Relaxed crystal structures

TlInWO6 (P321), relaxed in HSE06:
{"group": "P321", "cell": {"a": 9, "c": 4.883}, "sites": [["In", "3e", 0.3753, 0, 0], ["Tl", "3f", 0.7122, 0, 0.5], ["W", "1a", 0, 0, 0], ["W", "2d", "1/3", "2/3", 0.503], ["O", "6g", 0.1254, 0.9233, 0.7844], ["O", "6g", 0.4124, 0.5452, 0.7285], ["O", "6g", 0.2474, 0.7811, 0.279]]}

Tl2WO6 (Pbcn), relaxed in HSE06:
{"group": "Pbcn", "cell": {"a": 4.935, "b": 17.804, "c": 5.322}, "sites": [["Tl", "4c", 0, 0.0624, 0.25], ["Tl", "4c", 0, 0.7335, 0.25], ["W", "4c", 0, 0.3919, 0.25], ["O", "8d", 0.243, 0.4593, 0.3842], ["O", "8d", 0.2165, 0.3735, 0.9616], ["O", "8d", 0.2075, 0.3079, 0.4207]]}

Tl2WO6 (P2/c), relaxed in HSE06:
{"group": "P2/c", "cell": {"a": 7.529, "b": 5.215, "c": 12.156, "beta": 95.75}, "sites": [["Tl", "2e", 0, 0.7805, 0.25], ["Tl", "2f", 0.5, 0.7116, 0.25], ["Tl", "4g", 0.2263, 0.2521, 0.1002], ["W", "4g", 0.2677, 0.2607, 0.3939], ["O", "4g", 0.1589, 0.545, 0.4422], ["O", "4g", 0.492, 0.4095, 0.3832], ["O", "4g", 0.3099, 1.0234, 0.2754], ["O", "4g", 0.3285, 0.0958, 0.5196], ["O", "4g", 0.0319, 0.0947, 0.3708], ["O", "4g", 0.2142, 0.5109, 0.2376]]}

Lu2WO6 (P2/c), no spin, relaxed in HSE06:
{"group": "P2/c", "cell": {"a": 7.544, "b": 5.265, "c": 11.215, "beta": 104.56}, "sites": [["Lu", "2e", 0, 0.7393, 0.25], ["Lu", "2f", 0.5, 0.6829, 0.25], ["Lu", "4g", 0.2036, 0.1849, 0.0788], ["W", "4g", 0.2784, 0.2555, 0.3867], ["O", "4g", 0.1526, 0.531, 0.4299], ["O", "4g", 0.5102, 0.3574, 0.3863], ["O", "4g", 0.2894, 0.9844, 0.2712], ["O", "4g", 0.3655, 0.1533, 0.5486], ["O", "4g", 0.061, 0.0409, 0.3958], ["O", "4g", 0.2115, 0.4633, 0.2266]]}

Tl2WO6 (P212121), relaxed in HSE06:
{"group": "P2_12_12_1", "cell": {"a": 5.171, "b": 5.27, "c": 35.544}, "sites": [["Tl", "4a", 0.0006, 0.0196, 0.0063], ["Tl", "4a", 0.1777, 1.0294, 0.8358], ["Tl", "4a", 0.0586, 0.4231, 0.9152], ["Tl", "4a", 0.2284, 0.4714, 0.7443], ["W", "4a", 0.0426, 0.5317, 0.0706], ["W", "4a", 0.1976, 0.0128, 0.1797], ["O", "4a", 0.0151, 0.7666, 0.7162], ["O", "4a", 0.0298, 0.3562, 0.3473], ["O", "4a", 0.0481, 0.2563, 0.6913], ["O", "4a", 0.0272, 0.314, 0.1885], ["O", "4a", 0.0764, 0.8588, 0.6424], ["O", "4a", 0.1913, 0.2999, 0.4367], ["O", "4a", 0.071, 0.8882, 0.2282], ["O", "4a", 0.167, 0.8835, 0.3921], ["O", "4a", 0.2444, 0.8061, 0.466], ["O", "4a", 0.2121, 0.3334, 0.5971], ["O", "4a", 0.2813, 0.7756, 0.5578], ["O", "4a", 0.3337, 0.3462, 0.5213]]}

Tl2WO6 (C2/c), relaxed in HSE06:
{"group": "C2/c", "cell": {"a": 17.463, "b": 10.726, "c": 5.576, "beta": 114.99}, "sites": [["Tl", "4e", 0, 0.3932, 0.25], ["Tl", "4e", 0, 0.8634, 0.25], ["Tl", "8f", 0.3396, 0.1239, 0.0926], ["W", "8f", 0.1561, 0.1245, 0.4691], ["O", "8f", 0.0782, 0.0217, 0.4955], ["O", "8f", 0.2311, 0.0256, 0.4303], ["O", "8f", 0.226, 0.2161, 0.7518], ["O", "8f", 0.1125, 0.2166, 0.1806], ["O", "8f", 0.0672, 0.258, 0.5924], ["O", "8f", 0.0904, 0.5187, 0.5803]]}

Tl2WO6 (P-1), relaxed in HSE06:
{"group": "P-1", "cell": {"a": 5.013, "b": 5.97, "c": 8.285, "alpha": 76.65, "beta": 88.9, "gamma": 89.84}, "sites": [["Tl", "1a", 0, 0, 0], ["Tl", "1e", 0.5, 0.5, 0], ["Tl", "2i", 0.0002, 0.7414, 0.6638], ["W", "2i", 0.4937, 0.7274, 0.3362], ["O", "2i", 0.1827, 0.2344, 0.1088], ["O", "2i", 0.2441, 0.8771, 0.4382], ["O", "2i", 0.2773, 0.7163, 0.1584], ["O", "2i", 0.2901, 0.0421, 0.7521], ["O", "2i", 0.2941, 0.4085, 0.4742], ["O", "2i", 0.3131, 0.5067, 0.7662]]}
